Relaxed surfaces of Li (R-3m)

Miller indices refer to the conventional cell with roughly a = 3.1 Å, c = 22.8 Å. A slab's termination, or an adsorbate's site, needn't be the most stable one. Unless it was free, the lattice is the bulk crystal's, which may come from another functional.

A (0001) slab (Li6), relaxed in r2SCAN:
6
Lattice="3.1012 0 0 -1.5506 2.6857 0 0 0 26.6577" pbc="T T F"
Li 0 0 7.194
Li 0 1.79 9.579
Li 1.551 0.895 12.068
Li 0 1.79 14.59
Li 1.551 0.895 17.079
Li 0 0 19.464

A (01-15) slab (Li21), relaxed in r2SCAN:
21
Lattice="3.1012 0 0 1.5506 8.785 0 0 0 28.4395" pbc="T T F"
Li 1.551 6.299 7.103
Li 1.551 3.268 7.282
Li 1.551 0.246 7.567
Li 3.101 4.973 9.338
Li 3.101 1.947 9.589
Li 1.551 7.64 9.784
Li 1.551 3.642 11.674
Li 1.551 0.566 11.882
Li 3.101 6.287 12.115
Li 3.101 2.268 13.981
Li 1.551 7.991 14.22
Li 1.551 4.929 14.459
Li 1.551 0.91 16.325
Li 3.101 6.631 16.557
Li 3.101 3.555 16.765
Li 1.551 8.342 18.655
Li 1.551 5.249 18.85
Li 1.551 2.224 19.101
Li 3.101 6.951 20.873
Li 3.101 3.928 21.157
Li 3.101 0.898 21.337

A (10-14) slab (Li18), relaxed in r2SCAN:
18
Lattice="3.1012 0 0 0 8.3644 0 0 0 26.7348" pbc="T T F"
Li 0 7.686 7.167
Li 1.551 4.973 7.433
Li 0 2.267 7.645
Li 1.551 0.401 9.514
Li 0 6.106 9.72
Li 1.551 3.416 9.974
Li 0 1.528 11.917
Li 1.551 7.22 12.146
Li 0 4.547 12.384
Li 1.551 2.668 14.351
Li 0 8.359 14.589
Li 1.551 5.686 14.817
Li 0 3.799 16.761
Li 1.551 1.108 17.015
Li 0 6.813 17.221
Li 1.551 4.947 19.089
Li 0 2.242 19.301
Li 1.551 7.893 19.568

A (10-11) slab (Li18), relaxed in r2SCAN:
18
Lattice="3.1012 0 0 -1.5506 7.6119 0 0 0 28.5808" pbc="T T F"
Li 0 4.908 7.029
Li 1.551 7.605 7.655
Li 1.551 2.608 8.397
Li 1.551 5.345 9.579
Li 1.551 0.345 10.303
Li 0 2.972 10.975
Li 0 5.647 12.282
Li 0 0.65 12.956
Li 1.551 3.248 13.631
Li 1.551 5.943 14.95
Li 1.551 0.929 15.625
Li 0 3.544 16.299
Li 0 6.22 17.606
Li 0 1.234 18.278
Li 1.551 3.846 19.002
Li 1.551 6.583 20.184
Li 1.551 1.586 20.926
Li 0 4.283 21.552

A (01-18) slab (Li24), relaxed in r2SCAN:
24
Lattice="3.1012 0 0 0 10.4131 0 0 0 28.5733" pbc="T T F"
Li 0 3.313 7.17
Li 0 6.576 7.417
Li 0 9.885 7.832
Li 1.551 1.743 9.238
Li 1.551 4.787 9.368
Li 1.551 7.919 9.73
Li 0 10.271 10.973
Li 0 3.053 11.452
Li 0 6.085 11.723
Li 1.551 8.475 12.894
Li 1.551 1.166 13.302
Li 1.551 4.274 13.764
Li 0 6.646 14.809
Li 0 9.754 15.271
Li 0 2.445 15.679
Li 1.551 4.835 16.851
Li 1.551 7.868 17.122
Li 1.551 0.649 17.6
Li 0 3.001 18.843
Li 0 6.133 19.205
Li 0 9.177 19.335
Li 1.551 1.035 20.741
Li 1.551 4.345 21.156
Li 1.551 7.608 21.403

A (10-17) slab (Li48), relaxed in r2SCAN:
48
Lattice="3.1012 0 0 0 19.6377 0 0 0 30.6007" pbc="T T F"
Li 0 0.672 7.286
Li 1.551 17.395 7.905
Li 0 4.291 8.138
Li 0 7.629 8.102
Li 1.551 14.178 8.128
Li 0 11.286 8.917
Li 1.551 1.987 9.429
Li 0 19.01 9.969
Li 0 15.865 10.122
Li 1.551 6.008 10.219
Li 1.551 9.035 10.274
Li 1.551 13.169 10.901
Li 0 3.621 11.345
Li 0 10.801 12.127
Li 1.551 0.981 12.177
Li 1.551 17.516 12.207
Li 0 7.633 12.429
Li 0 14.898 13.013
Li 1.551 5.251 13.361
Li 1.551 12.488 14.138
Li 0 2.675 14.215
Li 1.551 9.384 14.407
Li 0 19.141 14.362
Li 1.551 16.574 15.127
Li 0 6.958 15.474
Li 1.551 4.391 16.239
Li 0 14.148 16.194
Li 1.551 1.218 16.386
Li 0 11.044 16.463
Li 0 18.28 17.24
Li 1.551 8.634 17.588
Li 1.551 15.898 18.172
Li 0 2.913 18.424
Li 0 6.015 18.393
Li 1.551 12.731 18.474
Li 1.551 0.273 19.256
Li 0 10.363 19.7
Li 0 14.497 20.327
Li 0 17.524 20.382
Li 1.551 7.667 20.478
Li 1.551 4.522 20.632
Li 0 1.907 21.172
Li 1.551 12.245 21.684
Li 0 9.354 22.473
Li 1.551 15.902 22.499
Li 1.551 19.241 22.463
Li 0 6.137 22.696
Li 1.551 3.222 23.315

A (01-12) slab (Li36), relaxed in r2SCAN:
36
Lattice="3.1012 0 0 0 15.5364 0 0 0 29.7404" pbc="T T F"
Li 0 0.009 7.106
Li 0 4.976 8.201
Li 0 12.695 8.16
Li 1.551 2.259 8.62
Li 1.551 9.859 8.564
Li 1.551 14.937 9.604
Li 1.551 7.135 9.801
Li 1.551 12.017 10.698
Li 1.551 4.311 10.756
Li 0 1.597 11.185
Li 0 9.389 11.174
Li 0 14.271 12.195
Li 0 6.522 12.355
Li 0 3.673 13.375
Li 0 11.443 13.378
Li 1.551 0.984 13.762
Li 1.551 8.768 13.756
Li 1.551 13.693 14.816
Li 1.551 5.898 14.924
Li 1.551 3.07 15.978
Li 1.551 10.822 15.985
Li 0 0.381 16.366
Li 0 8.148 16.362
Li 0 13.068 17.385
Li 0 5.319 17.545
Li 0 2.457 18.555
Li 0 10.202 18.566
Li 1.551 7.573 19.043
Li 1.551 15.28 18.985
Li 1.551 12.456 19.939
Li 1.551 4.653 20.136
Li 1.551 1.795 21.12
Li 1.551 9.732 21.176
Li 0 14.614 21.54
Li 0 6.895 21.581
Li 0 4.046 22.634

A (1 0 -1 10) slab (Li27), relaxed in r2SCAN:
27
Lattice="3.1012 0 0 0 11.7168 0 0 0 28.692" pbc="T T F"
Li 0 3.702 7.143
Li 0 7.362 7.435
Li 0 0.45 7.721
Li 1.551 5.396 9.072
Li 1.551 9.67 9.067
Li 1.551 2.409 9.495
Li 0 7.487 10.536
Li 0 0.016 10.773
Li 0 4.342 11.376
Li 1.551 9.492 12.245
Li 1.551 2.005 12.596
Li 1.551 6.445 12.977
Li 0 11.462 13.974
Li 0 4.104 14.346
Li 0 8.463 14.718
Li 1.551 1.764 15.715
Li 1.551 6.204 16.096
Li 1.551 10.433 16.447
Li 0 3.866 17.316
Li 0 8.192 17.919
Li 0 0.721 18.156
Li 1.551 5.8 19.197
Li 1.551 2.812 19.62
Li 1.551 10.256 19.625
Li 0 7.758 20.971
Li 0 0.846 21.257
Li 0 4.506 21.548

A (11-20) slab (Li30), relaxed in r2SCAN:
30
Lattice="5.3714 0 0 1.7905 7.559 0 0 0 28.0154" pbc="T T F"
Li 0 0 6.929
Li 2.152 2.556 6.869
Li 5.01 5.003 6.869
Li 2.686 0 8.557
Li 4.709 2.514 8.56
Li 2.453 5.045 8.56
Li 0 0 10.117
Li 1.951 2.507 10.072
Li 5.211 5.052 10.072
Li 2.686 0 11.678
Li 4.568 2.521 11.667
Li 2.594 5.038 11.667
Li 0 0 13.235
Li 1.853 2.516 13.225
Li 5.309 5.043 13.225
Li 2.686 0 14.78
Li 4.539 2.516 14.791
Li 2.623 5.043 14.791
Li 0 0 16.337
Li 1.882 2.521 16.348
Li 5.28 5.038 16.348
Li 2.686 0 17.898
Li 4.637 2.507 17.943
Li 2.525 5.052 17.943
Li 0 0 19.459
Li 2.023 2.514 19.456
Li 5.139 5.045 19.456
Li 2.686 0 21.086
Li 4.838 2.556 21.147
Li 2.324 5.003 21.147

A (0 1 -1 11) slab (Li60), relaxed in r2SCAN:
60
Lattice="3.1012 0 0 0 24.8286 0 0 0 30.4133" pbc="T T F"
Li 0 0.121 7.135
Li 0 6.805 7.835
Li 1.551 19.401 7.91
Li 0 3.139 7.958
Li 1.551 15.85 7.96
Li 0 10.014 8.489
Li 1.551 22.606 8.652
Li 0 13.176 9.302
Li 1.551 0.871 9.547
Li 1.551 5.048 9.739
Li 0 17.602 9.771
Li 1.551 8.006 10.215
Li 0 20.53 10.342
Li 1.551 15.298 10.903
Li 1.551 11.021 11.005
Li 0 2.939 11.169
Li 0 23.549 11.19
Li 0 6.01 12.1
Li 1.551 18.484 12.108
Li 0 13.217 12.542
Li 1.551 0.856 12.741
Li 0 8.942 12.748
Li 1.551 21.455 12.839
Li 0 16.241 13.386
Li 1.551 3.87 13.653
Li 1.551 11.165 14.209
Li 0 23.636 14.448
Li 0 19.303 14.509
Li 1.551 6.86 14.559
Li 1.551 14.162 15.105
Li 0 1.777 15.308
Li 0 9.078 15.854
Li 1.551 21.464 15.905
Li 1.551 17.131 15.966
Li 0 4.774 16.204
Li 0 12.069 16.76
Li 1.551 24.526 17.027
Li 0 19.312 17.574
Li 1.551 6.997 17.665
Li 0 15.083 17.672
Li 1.551 2.722 17.871
Li 1.551 9.928 18.313
Li 0 22.283 18.306
Li 1.551 12.999 19.244
Li 1.551 17.219 19.223
Li 0 4.917 19.408
Li 0 0.641 19.51
Li 1.551 20.237 20.071
Li 0 7.932 20.198
Li 1.551 23.165 20.642
Li 0 10.891 20.674
Li 0 15.068 20.866
Li 1.551 2.763 21.112
Li 0 18.161 21.761
Li 1.551 5.925 21.924
Li 0 0.089 22.454
Li 1.551 12.799 22.456
Li 0 21.366 22.503
Li 1.551 9.134 22.578
Li 1.551 15.817 23.279
